Relaxed structures: I4mm BaSrTi2O6(110) [perovskite (100)] on C2/m Al2O3(100)

1 cell of BaSrTi2O6(110) on 2 of Al2O3(100), with [1-1-1] along [001]; the film is strained by +3.9% and +0.3% in the plane and −1.1% along its normal. The learned potential PET-MAD placed the film on the substrate, for up to three pairs of terminations. DFT then relaxed up to 6 Å on each side of the interface, with the rest of the substrate held and the rest of the film rigid, and the same atoms of each slab alone.

The interface (32 Al, 5 Ba, 78 O, 5 Sr and 10 Ti atoms), relaxed in r2SCAN+rVV10:
130
Lattice="0 5.6097 0 -5.8057 0 0 0 0 53.76" pbc="T T F"
O -4.354 1.139 6.646
O -1.451 1.139 6.646
O -4.355 4.311 6.67
O -1.452 4.311 6.67
Al -2.902 5.534 6.904
Al 0 5.534 6.904
Al -4.354 2.719 7.484
Al -1.451 2.719 7.484
O -5.805 2.703 8.499
O -2.902 2.703 8.499
O -5.805 5.559 8.723
O -2.902 5.559 8.723
Al -4.354 5.522 9.69
Al -1.451 5.522 9.69
Al -5.805 2.798 10.381
Al -2.902 2.798 10.381
O -4.354 3.965 10.473
O -1.451 3.965 10.473
O -4.353 1.454 10.579
O -1.451 1.454 10.579
O -2.903 2.636 12.327
O 0 2.636 12.327
O -2.903 0.106 12.455
O 0 0.106 12.455
Al -4.354 1.284 12.497
Al -1.451 1.284 12.497
Al -2.903 4.162 13.265
Al 0 4.162 13.265
O -4.354 4.113 14.246
O -1.451 4.113 14.246
O -4.354 1.406 14.355
O -1.451 1.406 14.355
Al -2.903 1.357 15.337
Al 0 1.357 15.337
Al -4.354 4.235 16.105
Al -1.451 4.235 16.105
O -2.903 5.413 16.147
O 0 5.413 16.147
O -2.903 2.883 16.275
O 0 2.883 16.275
O -4.354 4.061 18.029
O -1.451 4.061 18.029
O -4.354 1.531 18.157
O -1.451 1.531 18.157
Al -2.903 2.709 18.198
Al 0 2.709 18.198
Al -4.354 5.587 18.967
Al -1.451 5.587 18.967
O -2.903 5.538 19.948
O 0 5.538 19.948
O -2.903 2.831 20.057
O 0 2.831 20.057
Al -4.354 2.782 21.039
Al -1.451 2.782 21.039
Al -2.903 0.05 21.807
Al 0 0.05 21.807
O -4.354 1.228 21.849
O -1.451 1.228 21.849
O -4.354 4.308 21.977
O -1.451 4.308 21.977
O -5.805 5.486 23.74
O -2.903 5.481 23.739
O -2.903 2.946 23.852
O 0 2.951 23.86
Al -4.354 4.125 23.895
Al -1.453 4.125 23.895
Al -5.799 1.404 24.689
Al -2.899 1.399 24.683
O -4.346 1.376 25.671
O -1.448 1.367 25.667
O -4.358 4.234 25.756
O -1.459 4.23 25.756
Al -0.006 4.118 26.717
Al -2.909 4.3 26.727
O 0 2.578 27.521
O -2.901 0.216 27.561
Al -4.341 1.424 27.568
Al -1.436 1.37 27.556
O -0.008 0.027 27.701
O -2.906 2.773 27.693
O -4.402 1.354 29.499
O -1.479 1.464 29.497
Ti -2.63 2.915 29.708
Ti -5.552 5.478 29.71
O -4.305 4.188 29.786
O -1.343 4.176 29.798
Ba -2.74 0.049 31.528
Sr -5.574 2.729 31.465
O -5.756 0.127 31.577
O -2.891 2.743 31.575
Ti -5.546 0.014 33.529
O -4.301 1.378 33.547
Ti -2.646 2.816 33.533
O -4.332 4.236 33.479
O -1.43 4.208 33.506
O -1.416 1.444 33.551
O -5.79 0.02 35.462
Sr -2.679 0.011 35.461
Ba -5.644 2.825 35.461
O -2.852 2.828 35.462
Ti -5.562 0.022 37.412
O -4.318 1.399 37.42
O -1.409 1.447 37.407
Ti -2.659 2.827 37.41
O -1.416 4.204 37.406
O -4.312 4.251 37.419
O -5.755 0.023 39.364
Ba -2.741 0.021 39.363
Sr -5.582 2.816 39.363
O -2.887 2.825 39.364
Ti -5.562 0.022 41.312
O -4.319 1.399 41.308
O -1.409 1.446 41.321
Ti -2.659 2.827 41.314
O -1.416 4.204 41.322
O -4.311 4.251 41.309
Sr -2.664 0.022 43.232
O -0.017 0.019 43.242
Ba -5.635 2.826 43.216
O -2.836 2.821 43.252
Ti -5.566 0.019 45.247
O -4.279 1.394 45.187
Ti -2.671 2.823 45.247
O -4.276 4.257 45.186
O -1.382 1.443 45.252
O -1.38 4.202 45.251
Sr -5.544 2.824 46.837
O -5.717 0.019 47.121
Ba -2.707 0.019 47.117
O -2.965 2.824 47.114

The strained slab of I4mm BaSrTi2O6(110) [perovskite (100)] alone (5 Ba, 30 O, 5 Sr and 10 Ti atoms), relaxed in r2SCAN+rVV10:
50
Lattice="0 5.6097 0 -5.8057 0 0 0 0 30.72" pbc="T T F"
O -4.39 1.4 6.628
O -1.449 1.467 6.622
O -4.39 4.249 6.628
O -1.449 4.181 6.622
Ti -5.563 0.02 6.72
Ti -2.639 2.824 6.718
Sr -5.598 2.825 8.4
Ba -2.755 0.019 8.486
O -5.765 0.02 8.559
O -2.884 2.824 8.553
Ti -5.545 0.02 10.524
O -4.321 1.396 10.501
O -1.429 1.441 10.52
Ti -2.645 2.823 10.527
O -1.428 4.205 10.518
O -4.32 4.255 10.501
O -5.791 0.02 12.449
Sr -2.68 0.011 12.447
Ba -5.645 2.825 12.447
O -2.853 2.828 12.449
Ti -5.563 0.022 14.399
O -4.32 1.399 14.407
O -1.41 1.447 14.394
Ti -2.66 2.827 14.396
O -1.417 4.204 14.393
O -4.313 4.251 14.406
Ba -2.742 0.021 16.349
Sr -5.583 2.816 16.349
O -5.756 0.023 16.351
O -2.888 2.825 16.351
Ti -5.563 0.022 18.299
O -4.32 1.399 18.295
O -1.411 1.446 18.308
Ti -2.66 2.827 18.301
O -1.417 4.204 18.309
O -4.313 4.251 18.296
Sr -2.665 0.022 20.219
O -0.018 0.019 20.229
Ba -5.636 2.826 20.203
O -2.838 2.821 20.238
Ti -5.567 0.019 22.234
O -4.28 1.394 22.174
O -1.384 1.443 22.238
Ti -2.673 2.823 22.234
O -1.382 4.202 22.238
O -4.278 4.257 22.173
Sr -5.545 2.824 23.823
O -5.718 0.019 24.108
Ba -2.708 0.019 24.104
O -2.966 2.824 24.101

The interface (32 Al, 5 Ba, 78 O, 5 Sr and 10 Ti atoms), relaxed in r2SCAN+rVV10:
130
Lattice="0 5.6097 0 -5.8057 0 0 0 0 56" pbc="T T F"
O -4.354 1.139 7.599
O -1.451 1.139 7.599
O -4.355 4.311 7.623
O -1.452 4.311 7.623
Al -2.902 5.534 7.857
Al 0 5.534 7.857
Al -4.354 2.719 8.437
Al -1.451 2.719 8.437
O -5.805 2.703 9.452
O -2.902 2.703 9.452
O -5.805 5.559 9.676
O -2.902 5.559 9.676
Al -4.354 5.522 10.643
Al -1.451 5.522 10.643
Al -5.805 2.798 11.334
Al -2.902 2.798 11.334
O -4.354 3.965 11.426
O -1.451 3.965 11.426
O -4.353 1.454 11.532
O -1.451 1.454 11.532
O -2.903 2.636 13.28
O 0 2.636 13.28
O -2.903 0.106 13.408
O 0 0.106 13.408
Al -4.354 1.284 13.45
Al -1.451 1.284 13.45
Al -2.903 4.162 14.218
Al 0 4.162 14.218
O -4.354 4.113 15.2
O -1.451 4.113 15.2
O -4.354 1.406 15.309
O -1.451 1.406 15.309
Al -2.903 1.357 16.29
Al 0 1.357 16.29
Al -4.354 4.235 17.058
Al -1.451 4.235 17.058
O -2.903 5.413 17.1
O 0 5.413 17.1
O -2.903 2.883 17.228
O 0 2.883 17.228
O -4.354 4.061 18.982
O -1.451 4.061 18.982
O -4.354 1.531 19.11
O -1.451 1.531 19.11
Al -2.903 2.709 19.152
Al 0 2.709 19.152
Al -4.354 5.587 19.92
Al -1.451 5.587 19.92
O -2.903 5.538 20.901
O 0 5.538 20.901
O -2.903 2.831 21.01
O 0 2.831 21.01
Al -4.354 2.782 21.992
Al -1.451 2.782 21.992
Al -2.903 0.05 22.76
Al 0 0.05 22.76
O -4.354 1.228 22.802
O -1.451 1.228 22.802
O -4.354 4.308 22.93
O -1.451 4.308 22.93
O -5.797 5.484 24.688
O -2.916 5.483 24.691
O -5.799 2.965 24.806
O -2.914 2.972 24.817
Al -4.36 4.143 24.873
Al -1.45 4.131 24.856
Al -5.757 1.411 25.607
Al -2.955 1.411 25.605
O -1.454 1.374 26.495
O -4.355 1.377 26.645
O -1.444 4.236 26.729
O -4.367 4.232 26.774
Al -2.887 4.215 27.716
Al -0.023 4.216 27.763
Al -1.459 1.401 28.237
O -2.857 0.148 28.643
O -0.049 2.647 28.638
O -2.859 2.659 28.619
O -0.05 0.162 28.663
Al -4.348 1.403 28.802
O -4.337 1.412 30.702
Ba -4.108 4.209 30.896
O -1.333 4.186 31.028
Sr -1.148 1.406 31.193
O -2.799 0.044 32.803
Ti -4.082 1.404 32.84
O -2.806 2.764 32.817
Ti -1.143 4.206 32.794
O -5.651 5.603 32.849
O -5.65 2.806 32.862
O -4.214 1.392 34.768
Ba -1.23 1.401 34.827
Sr -4.051 4.208 34.798
O -1.413 4.206 34.824
O -2.801 0.021 36.731
Ti -4.052 1.401 36.734
O -5.705 2.825 36.743
O -2.809 2.779 36.73
Ti -1.149 4.206 36.736
O -5.711 5.583 36.744
O -4.28 1.4 38.688
Sr -1.169 1.391 38.687
Ba -4.134 4.205 38.687
O -1.342 4.207 38.689
O -2.802 0.021 40.645
Ti -4.052 1.401 40.638
O -5.704 2.826 40.634
O -2.808 2.778 40.646
Ti -1.149 4.206 40.636
O -5.712 5.583 40.632
O -4.245 1.402 42.591
Ba -1.231 1.4 42.589
Sr -4.072 4.196 42.589
O -1.377 4.205 42.591
O -2.826 0.022 44.516
Ti -4.042 1.4 44.512
O -5.72 2.83 44.537
O -2.821 2.775 44.514
Ti -1.137 4.205 44.517
O -5.718 5.58 44.539
O -4.27 1.399 46.481
O -1.351 4.198 46.478
Sr -1.17 1.396 46.617
Ba -4.136 4.205 46.553
Ti -4.029 1.401 48.322
Ti -1.149 4.198 48.319
O -2.84 0.053 48.423
O -2.837 2.748 48.425
O -5.781 2.824 48.415
O -5.787 5.574 48.412

The strained slab of I4mm BaSrTi2O6(110) [perovskite (100)] alone (5 Ba, 30 O, 5 Sr and 10 Ti atoms), relaxed in r2SCAN+rVV10:
50
Lattice="0 5.6097 0 -5.8057 0 0 0 0 30.72" pbc="T T F"
O -4.368 1.397 6.614
Ba -4.117 4.202 6.617
O -1.303 4.204 6.606
Sr -1.145 1.396 6.889
O -2.785 0.016 8.481
Ti -4.075 1.397 8.484
O -5.678 2.829 8.549
O -2.784 2.778 8.48
Ti -1.161 4.202 8.484
O -5.678 5.576 8.55
O -4.235 1.396 10.476
Ba -1.239 1.399 10.52
Sr -4.067 4.204 10.502
O -1.413 4.202 10.485
O -2.81 0.02 12.414
Ti -4.061 1.4 12.416
O -5.714 2.824 12.426
O -2.818 2.777 12.413
Ti -1.158 4.205 12.419
O -5.72 5.582 12.427
O -4.289 1.398 14.371
Sr -1.178 1.39 14.37
Ba -4.143 4.204 14.37
O -1.351 4.206 14.371
O -2.811 0.019 16.328
Ti -4.061 1.4 16.321
O -5.713 2.825 16.316
O -2.817 2.777 16.329
Ti -1.158 4.205 16.319
O -5.721 5.582 16.315
O -4.254 1.401 18.273
Ba -1.24 1.399 18.272
Sr -4.081 4.194 18.272
O -1.386 4.203 18.273
O -2.835 0.021 20.199
Ti -4.051 1.399 20.194
O -5.729 2.828 20.219
O -2.83 2.773 20.197
Ti -1.146 4.204 20.2
O -5.728 5.579 20.222
O -4.279 1.398 22.164
Ba -4.145 4.204 22.236
O -1.36 4.197 22.161
Sr -1.179 1.395 22.3
Ti -4.038 1.399 24.005
Ti -1.158 4.196 24.001
O -2.849 0.052 24.106
O -2.846 2.747 24.108
O -5.79 2.823 24.098
O -5.796 5.572 24.095
